Relaxed structures from a DFT study of N on Si's site at the Frank partial of interstitial type in Si (Fd-3m)

They can include metastable forms and reference structures, such as a clean host or a free molecule. Learned potentials proposed many of the starting structures, and made any amorphous part.

The defect in the dipole's cell (NSi623, charge -1), relaxed in r2SCAN:
624
Lattice="20.0514 -20.3168 -0.0005 20.2121 20.3168 -0.0013 0 0 15.3992" pbc="T T T"
Si 25.36 -12.389 0.02
Si 18.649 -9.76 0.024
Si 14.115 -9.179 0.016
Si 20.897 -9.01 0.04
Si 14.133 -6.784 0.049
Si 30.084 3.949 0.043
Si 30.052 6.407 0.021
Si 25.574 6.769 0.039
Si 18.795 9.026 0.035
Si 25.584 9.163 0.003
Si 21.046 9.771 0.015
Si 14.325 12.425 0.019
Si 25.375 -10.045 0.053
Si 27.658 -9.511 0.093
Si 27.654 -7.128 0.101
Si 20.922 -6.659 0.074
Si 29.916 -6.539 0.104
Si 23.199 -5.968 0.087
Si 16.366 -5.903 0.068
Si 29.936 -4.143 0.13
Si 23.246 -3.593 0.121
Si 16.381 -3.521 0.115
Si 25.526 -2.877 0.134
Si 11.797 -2.818 0.122
Si 18.66 -2.739 0.12
Si 21.042 2.749 0.116
Si 27.926 2.767 0.091
Si 23.325 3.523 0.105
Si 16.453 3.608 0.132
Si 23.335 5.904 0.06
Si 16.494 5.986 0.092
Si 9.778 6.567 0.127
Si 18.774 6.674 0.072
Si 12.041 7.152 0.111
Si 12.036 9.535 0.091
Si 14.317 10.077 0.054
Si 25.498 -0.459 0.216
Si 18.713 -0.365 0.181
Si 20.989 0.376 0.174
Si 14.166 2.897 0.162
Si 9.759 4.168 0.175
Si 27.776 0.281 0.283
Si 14.174 0.474 0.275
Si 11.913 -0.297 0.426
Si 8.298 -1.345 1.479
Si 6.01 -1.14 1.607
Si 33.633 -1.029 1.658
Si 5.95 1.122 1.665
Si 3.84 1.954 1.75
Si 37.802 1.986 1.749
Si 22.082 18.349 1.74
Si 19.738 -19.142 1.758
Si 6.385 -4.779 1.844
Si 8.502 -3.642 1.844
Si 35.762 -1.872 1.761
Si 33.516 1.247 1.772
Si 22.126 16.006 1.839
Si 19.935 19.163 1.76
Si 24.121 -16.062 1.877
Si 17.566 -15.99 1.856
Si 19.761 -15.2 1.868
Si 13.088 -13.23 1.899
Si 26.445 -13.25 1.944
Si 19.762 -12.867 1.907
Si 15.268 -12.242 1.909
Si 21.997 -12.135 1.924
Si 15.275 -9.883 1.937
Si 10.81 -9.591 1.901
Si 10.856 -7.209 1.894
Si 33.303 -4.685 1.898
Si 35.593 -4.188 1.872
Si 6.365 4.74 1.901
Si 33.335 4.76 1.883
Si 28.861 7.169 1.89
Si 22.195 9.027 1.942
Si 28.898 9.556 1.893
Si 24.426 9.879 1.923
Si 17.698 12.167 1.916
Si 24.43 12.237 1.888
Si 19.935 12.888 1.896
Si 26.616 13.209 1.87
Si 13.24 13.298 1.943
Si 19.929 15.22 1.854
Si 28.741 -10.431 2.021
Si 22.022 -9.797 1.96
Si 24.299 -9.161 1.979
Si 17.502 -9.021 1.953
Si 30.994 -7.475 2.017
Si 24.33 -6.791 2.007
Si 17.519 -6.658 1.989
Si 26.615 -6.151 2.024
Si 12.976 -6.039 1.975
Si 19.781 -5.881 2.002
Si 26.679 -3.725 2.046
Si 12.966 -3.6 2.037
Si 19.815 -3.516 2.04
Si 22.104 -2.786 2.049
Si 15.226 -2.738 2.047
Si 24.488 2.738 2.034
Si 31.354 3.377 1.975
Si 19.887 3.53 2.037
Si 26.76 3.575 2.008
Si 19.918 5.894 1.999
Si 26.734 6.016 1.961
Si 13.107 6.214 2.039
Si 22.183 6.665 1.98
Si 15.387 6.836 2.014
Si 8.696 7.504 2.036
Si 15.406 9.202 1.978
Si 17.681 9.829 1.956
Si 10.954 10.46 2.017
Si 28.969 -3.028 2.063
Si 22.136 -0.409 2.105
Si 24.405 0.342 2.139
Si 17.571 0.423 2.114
Si 17.598 2.801 2.059
Si 10.792 3.158 2.135
Si 13.071 3.804 2.078
Si 29.042 -0.512 2.187
Si 15.304 -0.341 2.172
N 31.849 1.683 2.156
Si 10.874 0.718 2.426
Si 31.029 0.475 3.182
Si 8.824 -0.072 3.34
Si 5.031 -1.933 3.554
Si 32.466 -1.452 3.603
Si 7.15 1.593 3.586
Si 34.74 1.952 3.604
Si 20.751 -18.341 3.693
Si 2.876 -1.161 3.657
Si 36.837 -1.131 3.673
Si 2.837 1.154 3.673
Si 36.872 1.176 3.694
Si 18.92 18.355 3.685
Si 20.837 -15.999 3.789
Si 23.053 -15.261 3.805
Si 16.494 -15.216 3.797
Si 16.447 -12.898 3.828
Si 23.084 -12.945 3.845
Si 18.656 -12.091 3.838
Si 11.957 -10.243 3.828
Si 9.707 -6.552 3.808
Si 5.181 -4.224 3.76
Si 9.726 -4.159 3.792
Si 32.223 -3.774 3.805
Si 7.446 3.88 3.823
Si 30.024 4.106 3.804
Si 34.551 4.239 3.797
Si 30.012 6.509 3.796
Si 32.127 7.709 3.814
Si 25.585 9.163 3.849
Si 27.749 10.225 3.817
Si 21.047 12.112 3.824
Si 27.788 12.593 3.798
Si 23.263 12.915 3.809
Si 16.606 12.983 3.833
Si 23.223 15.237 3.768
Si 16.628 15.301 3.789
Si 18.854 16.014 3.777
Si 25.363 -12.385 3.869
Si 25.379 -10.039 3.901
Si 18.658 -9.751 3.873
Si 27.661 -9.501 3.939
Si 14.117 -9.17 3.863
Si 20.906 -9.001 3.888
Si 27.659 -7.115 3.946
Si 14.134 -6.777 3.897
Si 20.931 -6.65 3.922
Si 29.918 -6.519 3.947
Si 23.211 -5.958 3.935
Si 16.368 -5.9 3.917
Si 23.327 3.524 3.949
Si 23.335 5.905 3.907
Si 16.494 5.986 3.941
Si 18.775 6.674 3.92
Si 25.575 6.769 3.881
Si 18.796 9.026 3.883
Si 12.036 9.536 3.939
Si 21.046 9.771 3.864
Si 14.319 10.073 3.899
Si 14.327 12.42 3.86
Si 29.925 -4.112 3.967
Si 23.261 -3.583 3.966
Si 16.382 -3.519 3.964
Si 25.552 -2.871 3.98
Si 11.797 -2.817 3.971
Si 18.661 -2.737 3.969
Si 18.714 -0.364 4.031
Si 20.991 0.376 4.021
Si 21.044 2.749 3.964
Si 27.925 2.811 3.955
Si 14.166 2.897 4.011
Si 16.452 3.608 3.981
Si 9.758 4.168 4.025
Si 9.777 6.566 3.976
Si 12.041 7.152 3.96
Si 25.593 -0.457 4.065
Si 27.888 0.299 4.132
Si 14.172 0.474 4.124
Si 11.911 -0.296 4.276
Si 8.296 -1.344 5.329
Si 31.445 1.424 5.349
Si 6.008 -1.142 5.458
Si 33.735 -1.075 5.516
Si 5.947 1.121 5.516
Si 33.727 1.188 5.499
Si 19.767 -19.146 5.63
Si 35.838 -1.925 5.6
Si 3.837 1.954 5.602
Si 37.842 1.989 5.634
Si 22.08 18.347 5.591
Si 19.932 19.158 5.611
Si 24.121 -16.062 5.727
Si 17.58 -15.987 5.715
Si 19.771 -15.198 5.723
Si 13.094 -13.196 5.738
Si 10.855 -7.205 5.744
Si 6.386 -4.78 5.693
Si 33.317 -4.685 5.721
Si 35.618 -4.225 5.719
Si 8.502 -3.642 5.694
Si 33.332 4.802 5.719
Si 28.859 7.178 5.733
Si 28.896 9.563 5.74
Si 24.431 12.237 5.737
Si 19.937 12.886 5.746
Si 26.617 13.209 5.719
Si 19.932 15.217 5.706
Si 22.129 16.004 5.689
Si 26.445 -13.248 5.793
Si 19.764 -12.867 5.76
Si 15.275 -12.223 5.754
Si 21.997 -12.139 5.775
Si 15.279 -9.868 5.785
Si 22.017 -9.803 5.811
Si 10.81 -9.585 5.75
Si 24.291 -9.174 5.829
Si 17.507 -9.013 5.801
Si 17.523 -6.652 5.838
Si 12.975 -6.037 5.825
Si 31.213 3.694 5.752
Si 6.365 4.741 5.751
Si 19.918 5.895 5.847
Si 26.73 6.032 5.813
Si 22.183 6.665 5.828
Si 22.196 9.028 5.791
Si 15.406 9.201 5.826
Si 17.682 9.83 5.803
Si 24.427 9.878 5.772
Si 17.698 12.169 5.761
Si 13.244 13.297 5.775
Si 28.742 -10.428 5.868
Si 30.996 -7.467 5.86
Si 24.313 -6.81 5.858
Si 26.592 -6.187 5.877
Si 19.786 -5.876 5.85
Si 26.631 -3.78 5.903
Si 12.965 -3.599 5.886
Si 19.82 -3.512 5.887
Si 28.908 -3.13 5.941
Si 22.111 -2.782 5.894
Si 15.226 -2.737 5.896
Si 22.155 -0.406 5.941
Si 24.484 2.745 5.88
Si 17.597 2.801 5.907
Si 19.888 3.53 5.885
Si 26.745 3.599 5.863
Si 13.07 3.804 5.926
Si 13.107 6.213 5.888
Si 15.387 6.836 5.863
Si 8.696 7.507 5.884
Si 10.955 10.465 5.863
Si 15.303 -0.34 6.021
Si 24.437 0.349 5.968
Si 17.569 0.423 5.961
Si 10.792 3.158 5.984
Si 28.847 -0.69 6.187
Si 10.87 0.718 6.277
Si 8.819 -0.073 7.192
Si 30.876 0.092 7.151
Si 5.033 -1.937 7.406
Si 32.543 -1.566 7.435
Si 7.143 1.592 7.439
Si 2.877 -1.164 7.508
Si 36.837 -1.136 7.531
Si 2.849 1.15 7.535
Si 36.821 1.177 7.538
Si 34.675 1.956 7.455
Si 18.922 18.358 7.543
Si 20.766 -18.345 7.563
Si 20.841 -16.001 7.643
Si 16.479 -15.22 7.642
Si 5.185 -4.229 7.613
Si 9.725 -4.159 7.642
Si 34.524 4.244 7.638
Si 27.787 12.595 7.649
Si 23.225 15.236 7.62
Si 16.636 15.284 7.646
Si 18.856 16.016 7.627
Si 23.055 -15.263 7.658
Si 16.439 -12.9 7.676
Si 23.083 -12.948 7.697
Si 25.361 -12.389 7.72
Si 18.65 -12.095 7.687
Si 11.957 -10.236 7.679
Si 18.653 -9.755 7.723
Si 14.117 -9.166 7.713
Si 20.901 -9.006 7.738
Si 14.134 -6.774 7.747
Si 9.706 -6.551 7.659
Si 32.246 -3.854 7.657
Si 7.445 3.878 7.672
Si 29.968 4.178 7.676
Si 29.989 6.558 7.672
Si 25.571 6.776 7.735
Si 32.126 7.719 7.663
Si 18.797 9.027 7.732
Si 25.583 9.169 7.702
Si 21.048 9.77 7.714
Si 14.318 10.074 7.745
Si 27.749 10.227 7.669
Si 21.049 12.111 7.676
Si 14.327 12.422 7.704
Si 23.265 12.913 7.66
Si 16.609 12.97 7.686
Si 25.375 -10.045 7.752
Si 27.659 -9.512 7.791
Si 27.654 -7.129 7.799
Si 20.925 -6.655 7.772
Si 29.917 -6.543 7.804
Si 23.203 -5.966 7.786
Si 16.368 -5.898 7.766
Si 29.933 -4.146 7.836
Si 23.247 -3.59 7.819
Si 16.383 -3.517 7.813
Si 25.533 -2.882 7.838
Si 11.796 -2.817 7.821
Si 18.662 -2.736 7.815
Si 21.042 2.751 7.813
Si 27.903 2.823 7.804
Si 23.323 3.526 7.799
Si 16.453 3.608 7.83
Si 23.334 5.907 7.757
Si 16.495 5.986 7.79
Si 9.777 6.566 7.824
Si 18.776 6.675 7.769
Si 12.041 7.151 7.808
Si 12.036 9.535 7.785
Si 25.535 -0.459 7.937
Si 18.717 -0.363 7.873
Si 20.997 0.378 7.859
Si 14.165 2.897 7.86
Si 9.758 4.167 7.874
Si 14.171 0.474 7.972
Si 11.911 -0.297 8.124
Si 27.802 0.302 8.052
Si 8.295 -1.347 9.181
Si 31.381 1.349 9.158
Si 6.006 -1.142 9.31
Si 33.666 1.156 9.335
Si 33.721 -1.105 9.382
Si 5.946 1.12 9.374
Si 22.081 18.348 9.444
Si 19.737 -19.146 9.481
Si 6.388 -4.787 9.55
Si 8.502 -3.645 9.546
Si 35.832 -1.935 9.454
Si 3.834 1.951 9.466
Si 37.802 1.981 9.483
Si 22.129 16.005 9.539
Si 19.933 19.159 9.467
Si 24.121 -16.065 9.579
Si 17.566 -15.993 9.56
Si 19.76 -15.205 9.571
Si 26.443 -13.253 9.644
Si 13.083 -13.209 9.586
Si 19.757 -12.873 9.609
Si 15.265 -12.232 9.603
Si 21.99 -12.145 9.625
Si 15.273 -9.876 9.635
Si 10.809 -9.582 9.604
Si 10.855 -7.203 9.595
Si 33.323 -4.719 9.588
Si 35.619 -4.236 9.57
Si 31.195 3.639 9.563
Si 6.364 4.738 9.601
Si 33.308 4.783 9.565
Si 28.843 7.201 9.61
Si 22.197 9.029 9.644
Si 28.89 9.578 9.604
Si 24.429 9.879 9.627
Si 17.7 12.163 9.615
Si 24.432 12.237 9.591
Si 19.936 12.886 9.597
Si 26.622 13.199 9.578
Si 13.247 13.272 9.634
Si 19.932 15.218 9.557
Si 28.739 -10.437 9.719
Si 22.011 -9.809 9.661
Si 24.285 -9.182 9.679
Si 17.501 -9.019 9.651
Si 30.997 -7.489 9.714
Si 24.305 -6.819 9.708
Si 17.517 -6.657 9.688
Si 26.584 -6.2 9.728
Si 12.976 -6.036 9.676
Si 19.779 -5.882 9.7
Si 12.966 -3.598 9.736
Si 19.811 -3.518 9.737
Si 22.097 -2.788 9.746
Si 15.226 -2.737 9.745
Si 24.471 2.743 9.734
Si 19.887 3.532 9.735
Si 26.734 3.597 9.723
Si 19.918 5.897 9.698
Si 26.723 6.034 9.667
Si 13.107 6.214 9.737
Si 22.185 6.666 9.681
Si 15.387 6.836 9.711
Si 8.694 7.5 9.735
Si 15.406 9.202 9.674
Si 17.683 9.826 9.655
Si 10.954 10.449 9.714
Si 26.62 -3.795 9.754
Si 28.898 -3.151 9.793
Si 22.122 -0.41 9.794
Si 24.387 0.346 9.834
Si 17.57 0.424 9.806
Si 17.597 2.802 9.757
Si 10.793 3.158 9.834
Si 13.071 3.804 9.776
Si 15.303 -0.34 9.867
Si 28.817 -0.713 10.054
Si 10.876 0.717 10.125
Si 8.828 -0.074 11.04
Si 30.841 0.088 11.023
Si 5.028 -1.934 11.257
Si 32.512 -1.572 11.298
Si 7.157 1.592 11.286
Si 34.599 1.932 11.309
Si 20.728 -18.348 11.422
Si 2.871 -1.162 11.363
Si 36.824 -1.137 11.385
Si 2.821 1.151 11.39
Si 36.764 1.175 11.388
Si 18.912 18.361 11.396
Si 20.832 -16.005 11.491
Si 23.049 -15.267 11.506
Si 16.464 -15.232 11.487
Si 23.077 -12.953 11.547
Si 16.429 -12.91 11.524
Si 18.641 -12.103 11.537
Si 11.955 -10.243 11.53
Si 9.709 -6.556 11.514
Si 5.18 -4.225 11.462
Si 9.727 -4.162 11.495
Si 32.237 -3.862 11.509
Si 7.447 3.879 11.523
Si 29.976 4.135 11.514
Si 34.508 4.227 11.481
Si 29.998 6.526 11.519
Si 32.122 7.71 11.513
Si 27.758 10.21 11.546
Si 21.046 12.113 11.527
Si 27.792 12.583 11.514
Si 23.262 12.915 11.511
Si 16.61 12.969 11.538
Si 23.221 15.238 11.472
Si 16.638 15.283 11.498
Si 18.854 16.017 11.477
Si 25.357 -12.395 11.569
Si 25.37 -10.052 11.602
Si 18.647 -9.762 11.573
Si 27.654 -9.52 11.64
Si 14.115 -9.17 11.563
Si 20.894 -9.013 11.588
Si 14.133 -6.778 11.598
Si 20.917 -6.662 11.622
Si 23.194 -5.975 11.636
Si 16.366 -5.901 11.617
Si 23.335 5.907 11.611
Si 16.494 5.988 11.641
Si 18.775 6.675 11.621
Si 25.576 6.773 11.595
Si 18.795 9.028 11.585
Si 25.586 9.165 11.557
Si 12.036 9.532 11.639
Si 21.046 9.771 11.566
Si 14.32 10.067 11.599
Si 14.331 12.411 11.562
Si 27.647 -7.14 11.65
Si 29.913 -6.562 11.65
Si 29.925 -4.173 11.682
Si 23.235 -3.599 11.668
Si 16.381 -3.52 11.664
Si 25.519 -2.898 11.689
Si 11.798 -2.818 11.672
Si 18.658 -2.738 11.668
Si 18.704 -0.364 11.724
Si 20.976 0.378 11.713
Si 21.038 2.751 11.664
Si 27.896 2.801 11.652
Si 14.166 2.898 11.711
Si 23.321 3.527 11.656
Si 16.453 3.609 11.681
Si 9.759 4.167 11.725
Si 9.778 6.565 11.676
Si 12.041 7.149 11.66
Si 25.496 -0.476 11.783
Si 14.176 0.474 11.823
Si 27.747 0.274 11.893
Si 11.915 -0.297 11.975
Si 8.3 -1.346 13.028
Si 31.274 1.258 13.093
Si 6.013 -1.141 13.156
Si 33.691 -1.105 13.247
Si 5.955 1.121 13.214
Si 33.575 1.152 13.204
Si 19.686 -19.144 13.342
Si 35.809 -1.926 13.307
Si 3.845 1.954 13.301
Si 37.733 1.974 13.349
Si 22.07 18.351 13.297
Si 19.918 19.162 13.322
Si 24.121 -16.063 13.428
Si 17.556 -16 13.406
Si 19.753 -15.21 13.418
Si 13.077 -13.224 13.434
Si 10.857 -7.215 13.449
Si 6.385 -4.779 13.395
Si 33.323 -4.716 13.437
Si 35.616 -4.229 13.416
Si 8.502 -3.642 13.395
Si 31.198 3.575 13.404
Si 33.295 4.767 13.408
Si 24.43 12.237 13.44
Si 19.933 12.89 13.449
Si 26.615 13.211 13.424
Si 19.925 15.222 13.411
Si 22.122 16.008 13.391
Si 26.444 -13.251 13.494
Si 19.749 -12.879 13.458
Si 15.259 -12.24 13.453
Si 21.983 -12.151 13.474
Si 15.272 -9.882 13.485
Si 22.003 -9.817 13.51
Si 10.812 -9.599 13.46
Si 24.276 -9.192 13.529
Si 17.499 -9.022 13.502
Si 17.517 -6.659 13.538
Si 12.976 -6.042 13.527
Si 6.364 4.74 13.451
Si 19.917 5.895 13.549
Si 26.736 6.019 13.522
Si 22.182 6.665 13.532
Si 28.889 7.122 13.496
Si 22.195 9.028 13.493
Si 15.405 9.204 13.53
Si 28.91 9.524 13.473
Si 17.681 9.831 13.508
Si 24.426 9.879 13.476
Si 17.696 12.17 13.472
Si 13.246 13.275 13.484
Si 28.74 -10.433 13.571
Si 30.996 -7.483 13.569
Si 24.292 -6.834 13.558
Si 26.566 -6.22 13.578
Si 19.779 -5.883 13.552
Si 26.594 -3.826 13.604
Si 12.966 -3.602 13.587
Si 19.812 -3.518 13.588
Si 28.859 -3.198 13.622
Si 22.098 -2.787 13.599
Si 15.226 -2.739 13.597
Si 22.11 -0.409 13.641
Si 24.477 2.739 13.584
Si 17.597 2.801 13.608
Si 19.887 3.53 13.588
Si 26.747 3.588 13.577
Si 13.072 3.804 13.627
Si 13.108 6.214 13.589
Si 15.387 6.837 13.565
Si 8.695 7.503 13.586
Si 10.954 10.454 13.566
Si 15.304 -0.341 13.721
Si 24.368 0.344 13.68
Si 17.571 0.423 13.663
Si 10.793 3.158 13.684
Si 28.781 -0.79 13.819
Si 10.876 0.718 13.976
Si 8.826 -0.073 14.89
Si 30.654 0.005 14.965
Si 5.033 -1.933 15.103
Si 32.438 -1.547 15.13
Si 7.153 1.593 15.135
Si 20.755 -18.343 15.242
Si 2.879 -1.161 15.206
Si 36.803 -1.127 15.237
Si 2.841 1.152 15.222
Si 34.486 1.946 15.192
Si 20.834 -16.001 15.338
Si 16.469 -15.23 15.334
Si 5.18 -4.223 15.31
Si 9.727 -4.16 15.342
Si 32.247 -3.846 15.35
Si 36.678 1.183 15.268
Si 34.509 4.242 15.325
Si 23.222 15.238 15.319
Si 18.843 16.024 15.331
Si 18.895 18.369 15.251
Si 23.05 -15.263 15.355
Si 16.429 -12.909 15.374
Si 23.081 -12.948 15.395
Si 18.642 -12.101 15.387
Si 11.959 -10.263 15.384
Si 9.707 -6.552 15.36
Si 7.447 3.88 15.372
Si 32.129 7.68 15.374
Si 27.749 10.225 15.374
Si 21.047 12.112 15.375
Si 27.788 12.593 15.35
Si 23.261 12.916 15.359
Si 16.603 12.984 15.394
Si 16.622 15.302 15.357
